Relaxed structures: Fm-3m CaO(100) on Pnnm RuSb2(101)

4 cells of CaO(100) on 1 of RuSb2(101), with [01-1] along [010]; the film is strained by −0.2% and −1.2% in the plane and +0.6% along its normal. The learned potential PET-MAD placed the film on the substrate, for up to three pairs of terminations. DFT then relaxed up to 6 Å on each side of the interface, with the rest of the substrate held and the rest of the film rigid, and the same atoms of each slab alone.

The interface (32 Ca, 32 O, 16 Ru and 32 Sb atoms), relaxed in r2SCAN+rVV10:
112
Lattice="6.6964 0 0 0 6.7652 0 0 0 53.76" pbc="T T F"
Sb 2.377 2.922 6.895
Sb 0.979 6.298 6.903
Ru 3.272 0.563 7.457
Ru 0.081 3.942 7.454
Sb 5.732 1.546 7.672
Sb 4.323 4.936 7.666
Sb 2.394 1.38 9.694
Sb 0.96 4.754 9.693
Ru 6.684 2.309 10.188
Ru 3.362 5.695 10.188
Sb 4.302 3.307 10.647
Sb 5.75 6.682 10.647
Sb 0.948 3.236 12.463
Sb 2.4 6.618 12.463
Ru 0 0.809 12.977
Ru 3.348 4.191 12.977
Sb 4.296 1.765 13.49
Sb 5.748 5.147 13.49
Sb 0.948 1.721 15.284
Sb 2.4 5.103 15.284
Ru 3.348 2.677 15.797
Ru 0 6.059 15.797
Sb 4.296 0.25 16.31
Sb 5.748 3.632 16.31
Sb 0.948 0.206 18.104
Sb 2.4 3.589 18.104
Ru 3.348 1.162 18.617
Ru 0 4.544 18.617
Sb 5.748 2.118 19.131
Sb 4.296 5.5 19.131
Sb 2.4 2.074 20.924
Sb 0.948 5.456 20.924
Ru 0 3.03 21.437
Ru 3.348 6.412 21.437
Sb 5.748 0.603 21.951
Sb 4.296 3.985 21.951
Sb 2.389 0.545 23.742
Sb 0.948 3.928 23.749
Ru 0.011 1.526 24.252
Ru 3.332 4.918 24.261
Sb 4.29 2.459 24.732
Sb 5.742 5.867 24.725
Sb 1.016 2.291 26.642
Sb 2.344 5.655 26.647
Ru 3.438 3.281 26.991
Ru 6.637 6.69 26.998
Sb 5.78 4.254 27.34
Sb 4.266 0.863 27.625
O 3.922 0.68 29.827
Ca 2.191 2.408 30.014
Ca 2.187 5.701 30.012
Ca 5.617 2.422 30.099
Ca 5.609 5.738 30.134
O 0.562 0.667 30.186
O 0.545 4.054 30.23
O 3.866 4.063 30.238
Ca 0.569 0.682 32.484
Ca 3.896 0.683 32.505
O 2.243 2.35 32.481
O 5.564 2.354 32.48
Ca 0.567 4.062 32.51
Ca 3.891 4.062 32.493
O 2.244 5.775 32.477
O 5.565 5.775 32.495
O 0.556 0.681 34.888
O 3.904 0.681 34.888
Ca 2.23 2.372 34.888
Ca 5.578 2.372 34.888
O 0.556 4.063 34.888
O 3.904 4.063 34.888
Ca 2.23 5.755 34.888
Ca 5.578 5.755 34.888
Ca 0.556 0.681 37.299
Ca 3.904 0.681 37.299
O 2.23 2.372 37.299
O 5.578 2.372 37.299
Ca 0.556 4.063 37.299
Ca 3.904 4.063 37.299
O 2.23 5.755 37.299
O 5.578 5.755 37.299
O 0.556 0.681 39.71
O 3.904 0.681 39.71
Ca 2.23 2.372 39.71
Ca 5.578 2.372 39.71
O 0.556 4.063 39.71
O 3.904 4.063 39.71
Ca 2.23 5.755 39.71
Ca 5.578 5.755 39.71
Ca 0.556 0.681 42.121
Ca 3.904 0.681 42.121
O 2.23 2.372 42.121
O 5.578 2.372 42.121
Ca 0.556 4.063 42.121
Ca 3.904 4.063 42.121
O 2.23 5.755 42.121
O 5.578 5.755 42.121
O 0.555 0.68 44.508
O 3.903 0.68 44.508
Ca 2.231 2.371 44.519
Ca 5.579 2.371 44.519
O 0.555 4.063 44.508
O 3.903 4.063 44.508
Ca 2.231 5.753 44.519
Ca 5.579 5.753 44.519
Ca 0.557 0.678 46.896
Ca 3.905 0.678 46.896
O 2.229 2.369 46.862
O 5.578 2.369 46.862
Ca 0.557 4.06 46.896
Ca 3.905 4.06 46.896
O 2.229 5.752 46.862
O 5.578 5.752 46.862

The strained slab of Fm-3m CaO(100) alone (32 Ca and 32 O atoms), relaxed in r2SCAN+rVV10:
64
Lattice="6.6964 0 0 0 6.7652 0 0 0 30.24" pbc="T T F"
Ca 2.246 2.369 6.739
Ca 5.594 2.369 6.739
Ca 2.246 5.752 6.739
Ca 5.594 5.752 6.739
O 0.572 0.678 6.761
O 3.92 0.678 6.761
O 0.572 4.061 6.761
O 3.92 4.061 6.761
Ca 0.572 0.678 9.109
Ca 3.92 0.678 9.109
O 2.246 2.37 9.099
O 5.594 2.37 9.099
Ca 0.572 4.061 9.109
Ca 3.92 4.061 9.109
O 2.246 5.753 9.099
O 5.594 5.753 9.099
O 0.572 0.679 11.504
O 3.92 0.679 11.504
Ca 2.246 2.37 11.504
Ca 5.594 2.37 11.504
O 0.572 4.062 11.504
O 3.92 4.062 11.504
Ca 2.246 5.753 11.504
Ca 5.594 5.753 11.504
Ca 0.572 0.679 13.915
Ca 3.92 0.679 13.915
O 2.246 2.37 13.915
O 5.594 2.37 13.915
Ca 0.572 4.062 13.915
Ca 3.92 4.062 13.915
O 2.246 5.753 13.915
O 5.594 5.753 13.915
O 0.572 0.679 16.326
O 3.92 0.679 16.326
Ca 2.246 2.37 16.326
Ca 5.594 2.37 16.326
O 0.572 4.062 16.326
O 3.92 4.062 16.326
Ca 2.246 5.753 16.326
Ca 5.594 5.753 16.326
Ca 0.572 0.679 18.737
Ca 3.92 0.679 18.737
O 2.246 2.37 18.737
O 5.594 2.37 18.737
Ca 0.572 4.062 18.737
Ca 3.92 4.062 18.737
O 2.246 5.753 18.737
O 5.594 5.753 18.737
O 0.571 0.679 21.124
O 3.919 0.679 21.124
Ca 2.247 2.369 21.135
Ca 5.595 2.369 21.135
O 0.571 4.062 21.124
O 3.919 4.062 21.124
Ca 2.247 5.752 21.135
Ca 5.595 5.752 21.135
Ca 0.573 0.676 23.512
Ca 3.921 0.676 23.512
O 2.245 2.368 23.478
O 5.593 2.368 23.478
Ca 0.573 4.059 23.512
Ca 3.921 4.059 23.512
O 2.245 5.75 23.478
O 5.593 5.75 23.478
